Relaxed crystal structures

NbVO4 (Cmmm), relaxed in r2SCAN+U:
{"group": "Cmmm", "cell": {"a": 6.531, "b": 6.662, "c": 3.062}, "sites": [["V", "2a", 0, 0, 0], ["Nb", "2c", 0.5, 0, 0.5], ["O", "4h", 0.1993, 0, 0.5], ["O", "4i", 0, 0.3065, 0]]}

V2O3F (Amm2), relaxed in r2SCANh:
{"group": "Amm2", "cell": {"a": 2.989, "b": 6.225, "c": 6.622}, "sites": [["V", "2a", 0, 0, 0], ["V", "2b", 0.5, 0, 0.5376], ["F", "2a", 0, 0, 0.3181], ["O", "2a", 0, 0, 0.7097], ["O", "4e", 0.5, 0.2074, 0.0111]]}
